Relaxed structures from a DFT study of a Si dangling bond (backed by three O) near the interface of SiO2 on Si(001) (model 3)

They can include metastable forms and reference structures, such as a clean host or a free molecule. Learned potentials proposed many of the starting structures, and made any amorphous part.

A reaction's end (FH6O69Si133, net moment 1 μB), relaxed in r2SCAN:
209
Lattice="10.8886 0 0 0 10.8886 0 0.5359 0.1607 30.0152" pbc="T T T"
O 8.32 2.69 0.245
O 2.808 8.176 0.166
Si 4.392 4.119 0.632
Si 1.665 7.081 0.644
Si 3.932 9.301 0.629
Si 1.282 1.269 0.711
Si 9.146 9.086 0.735
Si 7.249 1.547 0.769
Si 9.437 3.756 0.831
Si 7.454 7.368 0.762
Si 2.83 5.405 1.878
Si 5.582 8.2 1.944
Si 2.831 0.024 1.968
Si 5.671 2.763 2.041
Si 8.328 5.509 1.96
Si 0.089 8.2 1.978
Si 8.306 10.833 2.092
Si 0.05 2.607 2.177
Si 4.227 1.38 3.324
Si 1.489 4.075 3.332
Si 4.232 6.761 3.277
Si 6.983 4.154 3.389
Si 9.712 6.78 3.38
Si 1.457 9.562 3.35
Si 6.845 9.558 3.408
Si 9.634 1.256 3.518
Si 2.855 8.15 4.641
Si 2.859 2.729 4.698
Si 0.163 5.427 4.741
Si 5.566 5.46 4.726
Si 8.28 8.159 4.694
Si 5.535 0.036 4.761
Si 8.293 2.73 4.753
Si 0.147 10.84 4.821
Si 1.505 1.369 6.097
Si 6.917 1.388 6.109
Si 4.212 4.088 6.079
Si 9.679 4.069 6.099
Si 1.521 6.81 6.069
Si 6.933 6.816 6.087
Si 4.177 9.516 6.065
Si 9.631 9.488 6.113
Si 8.3 5.436 7.432
Si 2.864 5.452 7.449
Si 0.132 8.139 7.44
Si 5.56 8.181 7.438
Si 2.841 10.88 7.445
Si 0.139 2.712 7.467
Si 5.565 2.743 7.457
Si 8.286 10.894 7.452
Si 4.2 1.37 8.788
Si 9.651 1.356 8.831
Si 1.506 4.078 8.808
Si 6.944 4.091 8.815
Si 4.22 6.816 8.825
Si 9.668 6.78 8.797
Si 1.472 9.52 8.803
Si 6.91 9.546 8.81
Si 8.287 8.149 10.12
Si 2.87 2.724 10.172
Si 8.289 2.728 10.194
Si 11.026 5.42 10.16
Si 5.595 5.452 10.177
Si 2.84 8.181 10.176
Si 5.545 10.928 10.158
Si 11.015 10.873 10.18
Si 1.514 1.352 11.521
Si 6.875 1.396 11.548
Si 4.243 4.085 11.54
Si 9.675 4.085 11.549
Si 1.499 6.769 11.519
Si 6.961 6.812 11.535
Si 9.62 9.492 11.494
Si 4.188 9.585 11.525
Si 10.958 8.085 12.83
Si 5.577 8.22 12.818
Si 8.21 10.841 12.811
Si 11.056 2.706 12.866
Si 2.906 5.449 12.894
Si 8.32 5.452 12.923
Si 5.562 2.772 12.99
Si 2.849 10.923 12.951
Si 9.591 1.312 14.071
Si 1.428 9.432 14.129
Si 1.561 4.055 14.231
Si 4.279 6.89 14.208
Si 6.966 4.16 14.349
Si 9.662 6.792 14.332
Si 6.883 9.525 14.259
Si 4.201 1.408 14.386
Si 10.883 10.752 15.384
Si 8.374 2.675 15.538
Si 2.813 8.174 15.524
Si 11.1 5.392 15.593
Si 8.263 8.197 15.642
Si 5.764 5.762 15.657
Si 5.577 10.9 15.685
Si 3.047 2.975 15.761
O 1.069 0.89 16.082
Si 10.109 3.648 16.784
Si 7.262 1.151 16.934
Si 4.217 4.631 16.872
Si 1.79 6.562 16.894
Si 3.997 9.626 16.901
Si 9.404 9.762 16.907
Si 0.82 2.008 17.23
O 2.336 2.605 17.252
Si 6.913 7.139 17.256
O 3.013 5.61 17.432
O 8.346 10.909 17.442
H 3.085 10.56 17.62
O 5.01 4.004 18.148
O 6.747 1.994 18.236
H 9.714 4.021 18.155
O 1.074 7.211 18.204
O 9.989 8.996 18.235
Si 5.384 8.542 18.395
O 11.178 1.205 18.531
Si 6.31 3.408 18.89
O 7.556 4.457 18.895
O 9.557 6.435 18.945
Si 10.613 7.675 18.951
Si 7.98 6.023 19.125
O 5.988 9.836 19.236
O 4.809 7.513 19.551
Si 10.914 1.24 20.122
O 5.851 3.14 20.399
O 11.033 8.119 20.448
O 9.327 1.195 20.5
O 0.678 2.61 20.642
O 4.66 0.807 20.747
O 7.71 6.315 20.715
Si 5.65 10.421 20.717
O 0.689 10.773 20.728
O 3.261 2.975 21.021
Si 4.721 2.351 21.238
Si 4.587 7.68 21.156
O 1.596 4.978 21.377
Si 10.919 9.439 21.378
O 7.032 10.921 21.361
Si 1.778 3.357 21.55
O 3.059 7.269 21.484
O 4.926 9.222 21.54
Si 8.592 0.265 21.619
O 9.337 9.716 21.622
O 5.547 6.719 22.027
Si 7.038 6.119 22.183
Si 2.334 6.08 22.305
O 6.99 4.563 22.652
O 5.219 2.522 22.772
O 0.765 9.175 22.777
O 8.749 0.964 23.059
O 1.485 2.846 23.051
O 3.47 5.246 23.107
O 7.806 6.959 23.341
O 1.337 6.701 23.407
Si 6.208 3.5 23.607
H 1.969 3.217 23.795
Si 0.7 8.082 23.955
O 10.076 7.764 24.368
Si 8.085 1.2 24.505
O 7.215 2.566 24.458
Si 3.914 5.119 24.645
O 5.333 4.36 24.668
Si 8.614 7.221 24.719
O 7.171 10.798 24.91
O 1.5 8.689 25.211
O 2.738 4.203 25.305
O 4.016 6.566 25.337
O 9.311 1.409 25.54
O 8.727 5.813 25.534
O 7.937 8.362 25.657
O 5.42 8.816 25.72
F 3.35 0.255 25.787
Si 6.859 9.55 25.907
O 0.758 2.675 26.166
H 3.251 0.976 26.37
Si 4.533 7.655 26.425
Si 10.154 2.213 26.649
Si 2.032 3.558 26.602
Si 1.672 8.63 26.83
O 9.357 3.591 26.983
Si 8.974 5.17 27
O 3.257 8.354 27.131
O 3.139 2.572 27.288
O 5.289 4.146 27.419
O 6.917 10.174 27.411
O 5.428 6.822 27.509
O 1.135 10.016 27.527
O 1.662 4.753 27.613
O 10.194 5.995 27.709
O 5.375 1.445 27.773
O 7.612 5.333 27.848
O 10.354 1.185 27.893
Si 4.575 2.82 28.022
Si 6.027 5.44 28.098
Si 6.15 0.207 28.494
Si 0.59 5.497 28.571
Si 11.027 10.756 28.574
O 9.929 9.708 29.166
O 1.384 6.68 29.337
H 7.697 7.297 29.344
O 5.097 10.167 29.304
O 7.221 0.892 29.487
O 4.365 3.137 29.594
O 10.919 4.402 29.61
H 2.328 2.353 29.711
O 5.753 5.357 29.703
O 0.938 0.314 29.905

A reaction's end (FH6O69Si133, net moment 1 μB), relaxed in r2SCAN:
209
Lattice="10.8886 0 0 0 10.8886 0 0.5359 0.1607 30.0152" pbc="T T T"
O 2.808 8.177 0.133
O 8.317 2.68 0.239
Si 1.662 7.092 0.634
Si 1.274 1.255 0.739
Si 4.385 4.11 0.68
Si 3.928 9.285 0.656
Si 7.247 1.551 0.805
Si 7.438 7.352 0.807
Si 9.104 9.07 0.791
Si 9.418 3.744 0.874
Si 2.808 5.407 1.873
Si 2.828 0.011 1.975
Si 8.32 5.494 1.987
Si 0.074 8.19 1.973
Si 5.565 8.194 1.966
Si 5.665 2.752 2.066
Si 8.281 10.823 2.119
Si 10.926 2.588 2.19
Si 4.214 1.37 3.338
Si 1.483 4.062 3.331
Si 4.211 6.755 3.286
Si 6.972 4.15 3.411
Si 9.708 6.774 3.39
Si 1.444 9.547 3.351
Si 6.825 9.55 3.433
Si 9.616 1.245 3.537
Si 2.84 8.142 4.635
Si 2.85 2.724 4.691
Si 0.157 5.413 4.734
Si 5.549 5.457 4.727
Si 8.274 8.153 4.681
Si 5.517 0.03 4.77
Si 8.28 2.725 4.753
Si 0.137 10.827 4.816
Si 1.495 1.363 6.087
Si 6.906 1.383 6.108
Si 4.2 4.082 6.075
Si 9.67 4.06 6.094
Si 1.513 6.8 6.062
Si 6.926 6.815 6.079
Si 4.16 9.505 6.063
Si 9.62 9.477 6.107
Si 5.554 2.74 7.446
Si 2.856 5.447 7.437
Si 8.292 5.431 7.415
Si 11.011 8.131 7.424
Si 5.552 8.177 7.424
Si 2.829 10.874 7.432
Si 8.279 10.887 7.436
Si 11.019 2.705 7.452
Si 4.19 1.365 8.773
Si 9.642 1.351 8.816
Si 1.497 4.072 8.794
Si 6.937 4.087 8.799
Si 4.213 6.812 8.81
Si 9.658 6.775 8.783
Si 1.461 9.514 8.788
Si 6.903 9.542 8.795
Si 11.018 5.416 10.14
Si 8.28 8.146 10.101
Si 5.538 10.926 10.139
Si 2.863 2.72 10.153
Si 8.282 2.726 10.174
Si 5.589 5.449 10.159
Si 2.833 8.18 10.156
Si 11.007 10.869 10.162
Si 1.507 1.349 11.502
Si 6.869 1.395 11.53
Si 4.237 4.082 11.521
Si 9.668 4.082 11.53
Si 1.494 6.768 11.499
Si 6.955 6.811 11.517
Si 9.613 9.489 11.477
Si 4.181 9.584 11.506
Si 11.051 2.706 12.845
Si 10.954 8.086 12.81
Si 5.573 8.221 12.797
Si 8.207 10.841 12.793
Si 2.902 5.449 12.871
Si 8.316 5.451 12.902
Si 2.843 10.922 12.932
Si 5.556 2.77 12.971
Si 9.59 1.312 14.054
Si 1.422 9.434 14.111
Si 1.558 4.056 14.209
Si 4.274 6.891 14.188
Si 6.876 9.528 14.241
Si 6.962 4.16 14.329
Si 9.658 6.792 14.311
Si 4.196 1.407 14.368
Si 10.879 10.753 15.369
Si 8.368 2.675 15.518
Si 2.809 8.175 15.505
Si 11.099 5.395 15.572
Si 5.76 5.764 15.638
Si 8.261 8.201 15.621
Si 3.047 2.981 15.738
Si 5.572 10.901 15.673
O 1.064 0.876 16.093
Si 10.103 3.652 16.76
Si 7.26 1.153 16.919
Si 4.216 4.634 16.853
Si 1.79 6.562 16.873
Si 3.991 9.623 16.889
Si 9.398 9.765 16.887
Si 0.82 2.022 17.21
O 2.336 2.615 17.234
Si 6.91 7.147 17.237
O 3.013 5.612 17.424
O 8.343 10.911 17.438
H 3.084 10.552 17.622
O 5.007 4.008 18.139
H 9.717 4.021 18.136
O 6.75 1.996 18.231
O 1.079 7.212 18.193
O 9.99 9.005 18.224
Si 5.385 8.547 18.384
O 11.195 1.25 18.542
Si 6.313 3.416 18.867
O 7.558 4.465 18.888
O 9.562 6.442 18.943
Si 10.618 7.682 18.927
Si 7.981 6.034 19.098
O 5.974 9.85 19.234
O 4.834 7.523 19.569
Si 10.913 1.268 20.12
O 5.861 3.156 20.389
O 11.044 8.13 20.431
O 9.324 1.219 20.496
O 0.665 2.63 20.689
O 7.71 6.326 20.697
Si 5.639 10.444 20.705
O 0.681 10.796 20.73
O 4.646 0.831 20.755
O 3.264 3.021 21.011
Si 4.722 2.381 21.219
Si 4.614 7.701 21.165
Si 10.909 9.451 21.347
O 1.581 5.002 21.449
O 7.021 10.952 21.355
O 3.089 7.277 21.509
O 4.925 9.249 21.55
Si 8.585 0.273 21.593
Si 1.785 3.377 21.564
O 9.324 9.72 21.587
O 5.58 6.762 22.065
Si 7.07 6.144 22.171
Si 2.355 6.107 22.34
O 7.008 4.59 22.66
O 5.21 2.559 22.764
O 0.744 9.196 22.763
O 8.757 0.945 23.05
O 1.548 2.839 23.074
O 3.485 5.252 23.136
O 7.885 6.97 23.317
O 1.411 6.764 23.478
Si 6.224 3.516 23.591
H 2.068 3.232 23.779
Si 0.729 8.143 23.969
O 7.218 2.558 24.437
O 10.131 7.79 24.439
Si 8.088 1.192 24.486
O 5.361 4.364 24.682
Si 3.953 5.134 24.659
Si 8.658 7.224 24.715
O 7.174 10.797 24.917
O 1.528 8.825 25.198
O 2.784 4.203 25.346
O 4.034 6.575 25.364
O 9.318 1.4 25.522
O 8.757 5.808 25.517
O 7.948 8.35 25.651
O 5.436 8.827 25.744
Si 6.892 9.547 25.921
O 0.775 2.632 26.158
F 2.904 10.818 26.194
Si 4.559 7.657 26.45
Si 2.143 9.431 26.541
Si 1.986 3.582 26.577
Si 10.142 2.187 26.65
H 3.096 1.556 26.918
O 9.378 3.58 26.963
Si 9.002 5.166 26.984
O 3.263 8.405 27.091
O 3.166 2.488 27.242
O 5.297 4.13 27.412
O 6.951 10.167 27.423
O 5.415 6.809 27.541
O 1.024 9.873 27.589
O 1.698 4.671 27.688
O 10.26 5.966 27.654
O 5.36 1.39 27.752
O 7.624 5.327 27.812
O 10.366 1.152 27.871
Si 4.68 2.8 28.073
Si 6.05 5.433 28.121
Si 6.175 0.171 28.529
Si 0.598 5.482 28.612
Si 10.975 10.722 28.625
O 9.852 9.728 29.21
O 1.411 6.688 29.288
O 5.102 10.14 29.301
H 7.677 7.276 29.385
O 7.206 0.931 29.485
O 4.354 3.126 29.592
O 10.884 4.415 29.631
H 2.305 2.335 29.717
O 5.774 5.305 29.706
O 0.955 0.298 29.887

A reaction's end (FH6O69Si133, net moment 1 μB), relaxed in r2SCAN:
209
Lattice="10.8886 0 0 0 10.8886 0 0.5359 0.1607 30.0152" pbc="T T T"
O 2.819 8.203 0.149
O 8.326 2.717 0.237
Si 4.404 4.117 0.63
Si 1.661 7.116 0.603
Si 3.941 9.324 0.621
Si 1.296 1.293 0.71
Si 9.147 9.114 0.739
Si 7.254 1.574 0.763
Si 9.441 3.786 0.821
Si 7.46 7.391 0.762
Si 2.821 5.42 1.842
Si 5.583 8.218 1.939
Si 2.841 0.045 1.965
Si 8.331 5.53 1.96
Si 0.097 8.222 1.967
Si 5.682 2.782 2.051
Si 8.302 10.856 2.091
Si 0.049 2.626 2.166
Si 4.235 1.396 3.326
Si 1.492 4.095 3.316
Si 4.225 6.771 3.257
Si 1.463 9.581 3.344
Si 6.99 4.175 3.393
Si 9.72 6.801 3.373
Si 6.845 9.575 3.405
Si 9.634 1.278 3.513
Si 2.857 8.162 4.632
Si 2.86 2.747 4.688
Si 0.166 5.441 4.732
Si 5.562 5.478 4.718
Si 8.283 8.176 4.687
Si 5.536 0.05 4.763
Si 8.296 2.748 4.756
Si 0.148 10.858 4.812
Si 1.507 1.385 6.089
Si 6.919 1.401 6.108
Si 4.213 4.103 6.073
Si 9.684 4.084 6.097
Si 1.523 6.823 6.062
Si 6.932 6.832 6.079
Si 4.178 9.526 6.061
Si 9.634 9.504 6.107
Si 8.299 5.449 7.426
Si 2.864 5.465 7.444
Si 0.132 8.151 7.433
Si 5.561 8.193 7.435
Si 2.84 10.892 7.439
Si 8.288 10.905 7.449
Si 0.141 2.724 7.464
Si 5.563 2.755 7.453
Si 4.201 1.379 8.783
Si 9.653 1.367 8.828
Si 1.507 4.089 8.805
Si 6.944 4.101 8.81
Si 4.22 6.826 8.821
Si 9.668 6.791 8.792
Si 1.472 9.531 8.798
Si 6.911 9.556 8.807
Si 8.286 8.158 10.118
Si 2.87 2.732 10.168
Si 8.287 2.736 10.189
Si 11.024 5.429 10.156
Si 5.594 5.46 10.173
Si 2.838 8.19 10.172
Si 5.545 10.936 10.155
Si 11.014 10.88 10.177
Si 1.513 1.358 11.517
Si 6.877 1.401 11.546
Si 4.243 4.092 11.537
Si 9.673 4.092 11.545
Si 1.497 6.778 11.516
Si 6.96 6.819 11.532
Si 9.62 9.498 11.494
Si 4.186 9.591 11.521
Si 10.955 8.09 12.833
Si 5.574 8.225 12.814
Si 8.213 10.846 12.812
Si 11.053 2.711 12.862
Si 2.903 5.455 12.89
Si 8.318 5.456 12.92
Si 2.846 10.928 12.947
Si 5.561 2.776 12.986
Si 9.596 1.315 14.075
Si 1.425 9.439 14.13
Si 1.557 4.058 14.227
Si 4.275 6.894 14.205
Si 6.966 4.161 14.346
Si 9.658 6.792 14.334
Si 6.881 9.527 14.255
Si 4.199 1.411 14.381
Si 10.878 10.75 15.395
Si 8.373 2.677 15.539
Si 2.81 8.179 15.522
Si 11.095 5.387 15.594
Si 8.251 8.191 15.643
Si 5.758 5.759 15.651
Si 5.575 10.903 15.679
Si 3.043 2.977 15.754
O 1.059 0.868 16.127
Si 10.108 3.641 16.792
Si 7.258 1.15 16.93
Si 4.211 4.63 16.867
Si 1.785 6.563 16.888
Si 3.996 9.634 16.896
Si 9.391 9.753 16.906
O 2.338 2.61 17.249
Si 0.825 2.007 17.255
Si 6.898 7.13 17.254
O 3.007 5.61 17.428
O 8.343 10.91 17.441
H 3.087 10.567 17.62
O 4.998 4.003 18.148
O 6.737 1.988 18.233
H 9.708 4.017 18.16
O 1.064 7.209 18.198
O 9.978 8.992 18.237
Si 5.365 8.528 18.388
O 0.338 1.239 18.593
Si 6.295 3.4 18.887
O 7.541 4.448 18.904
O 9.544 6.42 18.919
Si 10.598 7.662 18.942
Si 7.969 6.015 19.121
O 5.994 9.793 19.255
O 4.745 7.501 19.523
Si 10.921 1.173 20.17
O 5.832 3.124 20.396
O 11.002 8.074 20.449
O 9.328 1.095 20.505
O 7.718 6.316 20.714
Si 5.664 10.36 20.743
O 0.71 10.701 20.744
O 4.702 0.766 20.78
O 0.647 2.512 20.815
O 3.251 2.894 21.037
Si 4.544 7.636 21.131
Si 4.735 2.314 21.252
O 1.586 4.902 21.443
Si 10.95 9.371 21.416
O 7.055 10.805 21.408
O 3.022 7.213 21.482
O 4.896 9.169 21.542
Si 1.798 3.294 21.61
Si 8.608 0.199 21.664
O 9.386 9.671 21.734
O 5.511 6.654 21.965
Si 7.012 6.099 22.165
Si 2.337 6.028 22.34
O 6.995 4.54 22.63
O 5.223 2.51 22.784
O 0.862 9.046 22.763
O 8.746 0.981 23.062
O 3.502 5.206 23.111
O 1.612 2.82 23.164
O 7.706 6.955 23.354
O 1.363 6.612 23.479
Si 6.221 3.494 23.608
H 1.147 1.399 23.814
H 2.044 3.328 23.87
Si 0.686 8 23.971
F 0.899 0.568 24.202
O 10.029 7.701 24.235
Si 8.1 1.208 24.517
O 7.22 2.566 24.464
O 5.362 4.362 24.674
Si 3.945 5.119 24.655
Si 8.585 7.204 24.693
O 7.192 10.799 24.916
O 2.761 4.214 25.316
O 4.06 6.58 25.314
O 1.356 8.539 25.32
O 8.711 5.802 25.515
O 9.306 1.441 25.561
O 7.971 8.363 25.656
O 5.453 8.825 25.716
Si 6.898 9.551 25.916
O 0.753 2.739 26.163
Si 4.553 7.664 26.419
Si 2.149 9.434 26.419
Si 2.045 3.586 26.627
Si 10.164 2.245 26.656
O 9.353 3.613 27.005
Si 8.972 5.191 26.993
O 3.262 8.398 27.067
O 3.124 2.623 27.34
O 5.303 4.149 27.421
O 6.943 10.176 27.419
O 5.409 6.83 27.525
O 1.662 4.809 27.6
O 1.098 9.955 27.55
O 5.382 1.442 27.731
O 10.195 6.036 27.675
O 7.613 5.371 27.843
O 10.386 1.212 27.892
Si 4.58 2.815 28.013
Si 6.028 5.445 28.101
Si 6.163 0.227 28.483
Si 0.585 5.545 28.552
Si 11.039 10.775 28.573
O 9.921 9.759 29.179
O 1.367 6.75 29.293
H 7.706 7.316 29.344
O 5.109 10.189 29.296
O 7.221 0.929 29.477
O 4.429 3.106 29.601
O 10.914 4.46 29.603
H 2.349 2.397 29.731
O 5.762 5.363 29.706
O 0.978 0.33 29.887

A reaction's end (FH6O69Si133, net moment 1 μB), relaxed in r2SCAN:
209
Lattice="10.8886 0 0 0 10.8886 0 0.5359 0.1607 30.0152" pbc="T T T"
Si 1.76 0.988 0.125
H 1.467 2.432 0.063
O 8.363 2.691 0.248
O 2.842 8.184 0.161
Si 4.374 4.091 0.633
Si 1.675 7.098 0.604
Si 9.132 9.082 0.744
Si 3.988 9.274 0.664
Si 7.276 1.559 0.759
Si 9.479 3.757 0.83
Si 7.463 7.349 0.779
Si 2.823 5.409 1.861
Si 2.851 0.017 1.97
Si 5.687 2.762 2.033
Si 8.351 5.497 1.971
Si 0.096 8.201 1.957
Si 5.608 8.169 1.982
Si 8.306 10.834 2.093
Si 10.922 2.681 2.269
Si 4.241 1.387 3.317
Si 4.227 6.746 3.284
Si 1.451 9.569 3.333
Si 1.509 4.106 3.358
Si 6.993 4.149 3.391
Si 9.729 6.786 3.379
Si 6.856 9.561 3.423
Si 9.643 1.246 3.519
Si 2.855 8.159 4.635
Si 2.876 2.735 4.7
Si 5.573 5.452 4.73
Si 8.296 8.163 4.699
Si 5.537 0.04 4.766
Si 8.301 2.729 4.758
Si 0.173 5.448 4.762
Si 0.155 10.838 4.824
Si 1.514 1.373 6.093
Si 6.919 1.389 6.117
Si 4.223 4.087 6.09
Si 9.687 4.072 6.1
Si 1.529 6.83 6.083
Si 6.94 6.816 6.085
Si 4.179 9.517 6.064
Si 9.641 9.491 6.122
Si 8.305 5.436 7.434
Si 5.565 8.181 7.436
Si 2.845 10.882 7.447
Si 0.147 2.713 7.466
Si 5.571 2.742 7.47
Si 2.872 5.458 7.452
Si 0.138 8.149 7.456
Si 8.291 10.895 7.457
Si 4.203 1.369 8.794
Si 9.658 1.359 8.834
Si 1.512 4.08 8.809
Si 6.951 4.092 8.821
Si 4.228 6.819 8.828
Si 9.672 6.78 8.802
Si 1.479 9.528 8.814
Si 6.914 9.545 8.811
Si 8.289 8.148 10.124
Si 2.873 2.725 10.176
Si 8.295 2.729 10.198
Si 11.03 5.419 10.163
Si 5.6 5.453 10.182
Si 2.846 8.182 10.181
Si 5.549 10.925 10.161
Si 11.02 10.878 10.188
Si 1.518 1.355 11.528
Si 6.88 1.395 11.55
Si 4.247 4.086 11.543
Si 1.504 6.769 11.521
Si 6.965 6.812 11.541
Si 9.624 9.492 11.497
Si 4.193 9.585 11.531
Si 9.68 4.085 11.554
Si 10.96 8.083 12.832
Si 5.581 8.219 12.824
Si 8.214 10.839 12.814
Si 11.059 2.707 12.874
Si 2.909 5.448 12.898
Si 8.324 5.45 12.928
Si 5.566 2.771 12.991
Si 2.852 10.923 12.955
Si 9.594 1.309 14.076
Si 1.429 9.43 14.13
Si 1.564 4.055 14.238
Si 4.28 6.888 14.212
Si 9.666 6.79 14.338
Si 6.888 9.523 14.263
Si 4.205 1.41 14.387
Si 6.97 4.157 14.352
Si 10.885 10.748 15.389
Si 8.377 2.673 15.543
Si 2.811 8.171 15.525
Si 11.102 5.389 15.602
Si 8.268 8.195 15.648
Si 5.766 5.758 15.659
Si 5.582 10.901 15.684
Si 3.05 2.973 15.766
O 1.072 0.887 16.083
Si 10.112 3.642 16.793
Si 7.265 1.148 16.937
Si 4.218 4.63 16.876
Si 1.79 6.562 16.903
Si 3.997 9.629 16.891
Si 9.407 9.759 16.915
Si 0.825 2 17.236
O 2.34 2.599 17.257
Si 6.916 7.132 17.258
O 3.014 5.609 17.437
O 8.348 10.906 17.447
H 3.09 10.56 17.62
O 6.747 1.99 18.238
O 5.012 4.005 18.153
H 9.716 4.015 18.163
O 1.074 7.209 18.215
O 9.991 8.995 18.247
Si 5.378 8.536 18.379
O 11.191 1.187 18.535
Si 6.309 3.403 18.893
O 7.555 4.451 18.907
O 9.556 6.434 18.957
Si 10.614 7.673 18.963
Si 7.979 6.018 19.134
O 5.984 9.823 19.23
O 4.78 7.51 19.525
Si 10.908 1.222 20.122
O 5.843 3.127 20.4
O 9.318 1.163 20.483
O 11.033 8.115 20.463
O 0.655 2.598 20.649
O 4.657 0.793 20.744
O 7.708 6.311 20.724
Si 5.641 10.404 20.711
O 0.691 10.766 20.747
O 3.244 2.958 20.994
Si 4.559 7.669 21.129
Si 4.705 2.34 21.228
O 1.581 4.961 21.377
Si 10.925 9.431 21.398
O 7.027 10.887 21.361
Si 1.768 3.341 21.545
O 3.031 7.261 21.461
O 4.905 9.206 21.527
Si 8.585 0.248 21.615
O 9.344 9.707 21.651
O 5.513 6.694 21.987
Si 7.002 6.103 22.175
Si 2.326 6.067 22.293
O 6.959 4.546 22.64
O 5.182 2.515 22.769
O 0.78 9.164 22.799
O 8.731 0.978 23.041
O 1.5 2.821 23.047
O 3.476 5.246 23.086
O 1.344 6.684 23.412
O 7.722 6.944 23.361
Si 6.176 3.491 23.602
H 1.963 3.216 23.793
Si 0.667 8.044 23.951
O 10.028 7.719 24.271
O 7.178 2.552 24.45
Si 8.072 1.203 24.49
Si 3.897 5.119 24.63
O 5.313 4.354 24.668
Si 8.584 7.198 24.706
O 7.181 10.784 24.899
O 2.707 4.217 25.273
O 4.018 6.572 25.317
O 1.373 8.584 25.285
O 9.301 1.44 25.511
O 8.719 5.799 25.529
O 7.957 8.353 25.663
O 5.441 8.804 25.728
Si 6.883 9.544 25.91
F 2.829 10.645 25.858
O 0.738 2.692 26.158
Si 4.538 7.64 26.42
Si 2.113 9.377 26.464
Si 10.139 2.226 26.636
Si 2.021 3.574 26.587
O 9.344 3.598 27.005
Si 8.965 5.179 27.006
O 3.251 8.391 27.071
O 3.12 2.636 27.294
O 5.318 4.1 27.437
O 6.944 10.178 27.406
O 5.378 6.791 27.525
O 1.632 4.794 27.564
O 1.058 9.905 27.557
O 10.179 6.021 27.709
O 10.328 1.153 27.844
O 5.356 1.407 27.777
O 7.6 5.361 27.846
Si 4.551 2.786 28.018
Si 6.014 5.414 28.104
Si 6.181 0.205 28.501
Si 0.59 5.526 28.554
Si 10.976 10.733 28.558
H 3.151 0.77 28.994
O 9.872 9.716 29.174
O 1.395 6.725 29.283
H 7.684 7.285 29.365
O 5.204 10.122 29.353
O 7.258 0.933 29.455
O 4.339 3.097 29.606
O 10.946 4.438 29.615
O 5.739 5.329 29.707
O 0.893 0.333 29.874
